Relaxed crystal structures

LiLaGeS4 (Ama2), relaxed in r2SCAN+rVV10:
{"group": "Ama2", "cell": {"a": 9.989, "b": 9.851, "c": 6.339}, "sites": [["La", "4a", 0, 0, 0], ["Li", "4b", 0.25, 0.3305, 0.0637], ["Ge", "4b", 0.25, 0.2193, 0.5106], ["S", "8c", 0.073, 0.2305, 0.3017], ["S", "4b", 0.25, 0.0562, 0.7454], ["S", "4b", 0.25, 0.4098, 0.7023]]}

LaAgSiS4 (Ama2), relaxed in r2SCAN+rVV10:
{"group": "Ama2", "cell": {"a": 9.898, "b": 9.792, "c": 6.419}, "sites": [["La", "4a", 0, 0, 0], ["Ag", "4b", 0.25, 0.3298, 0.0657], ["Si", "4b", 0.25, 0.2158, 0.5187], ["S", "8c", 0.0731, 0.2162, 0.332], ["S", "4b", 0.25, 0.0646, 0.7541], ["S", "4b", 0.25, 0.403, 0.6931]]}

LaAgSiS4 (I-4), relaxed in r2SCAN+rVV10:
{"group": "I-4", "cell": {"a": 6.489, "c": 7.327}, "sites": [["La", "2a", 0, 0, 0], ["Si", "2b", 0, 0, 0.5], ["Ag", "2c", 0, 0.5, 0.25], ["S", "8g", 0.2036, 0.1736, 0.3339]]}

LiLaSiS4 (I-4), relaxed in r2SCAN+rVV10:
{"group": "I-4", "cell": {"a": 6.431, "c": 7.312}, "sites": [["La", "2a", 0, 0, 0], ["Si", "2b", 0, 0, 0.5], ["Li", "2c", 0, 0.5, 0.25], ["S", "8g", 0.1918, 0.1896, 0.3327]]}

LiLaSnS4 (Ama2), relaxed in r2SCAN+rVV10:
{"group": "Ama2", "cell": {"a": 10.116, "b": 10.032, "c": 6.5}, "sites": [["La", "4a", 0, 0, 0], ["Li", "4b", 0.25, 0.3348, 0.0554], ["Sn", "4b", 0.25, 0.2159, 0.5018], ["S", "8c", 0.0654, 0.2391, 0.2743], ["S", "4b", 0.25, 0.0492, 0.7571], ["S", "4b", 0.25, 0.4196, 0.7056]]}

LiLaSnSe4 (Ama2), relaxed in r2SCAN+rVV10:
{"group": "Ama2", "cell": {"a": 10.586, "b": 10.451, "c": 6.785}, "sites": [["La", "4a", 0, 0, 0], ["Li", "4b", 0.25, 0.3335, 0.0585], ["Sn", "4b", 0.25, 0.2193, 0.5026], ["Se", "8c", 0.0624, 0.2405, 0.2741], ["Se", "4b", 0.25, 0.0519, 0.7645], ["Se", "4b", 0.25, 0.4252, 0.7087]]}

NaLaSnSe4 (Ama2), relaxed in r2SCAN+rVV10:
{"group": "Ama2", "cell": {"a": 10.504, "b": 10.259, "c": 7.238}, "sites": [["La", "4a", 0, 0, 0], ["Na", "4b", 0.25, 0.3089, 0.0399], ["Sn", "4b", 0.25, 0.2129, 0.5093], ["Se", "8c", 0.0513, 0.2248, 0.3136], ["Se", "4b", 0.25, 0.0543, 0.7739], ["Se", "4b", 0.25, 0.4299, 0.688]]}

NaLaSnSe4 (P21), relaxed in r2SCAN+rVV10:
{"group": "P2_1", "cell": {"a": 7.106, "b": 7.244, "c": 8.145, "beta": 107.17}, "sites": [["Na", "2a", 0.2483, 0, 0.4382], ["La", "2a", 0.2767, -0.0458, 0.9427], ["Sn", "2a", 0.2622, 0.4274, 0.1955], ["Se", "2a", 0.0483, 0.3774, 0.3844], ["Se", "2a", 0.0515, 0.3467, 0.8931], ["Se", "2a", 0.4694, 0.6818, 0.7443], ["Se", "2a", 0.489, 0.7034, 0.2421]]}

NaLaSnSe4 (Pmc21), relaxed in r2SCAN+rVV10:
{"group": "Pmc2_1", "cell": {"a": 4.195, "b": 7.499, "c": 11.857}, "sites": [["Sn", "2a", 0, 0.7401, 0], ["La", "2b", 0.5, 0.8448, 0.3207], ["Na", "2b", 0.5, 0.6539, 0.6838], ["Se", "2b", 0.5, 0.9733, 0.0571], ["Se", "2b", 0.5, 0.507, 0.9519], ["Se", "2a", 0, 0.6224, 0.2088], ["Se", "2a", 0, 0.8703, 0.7945]]}
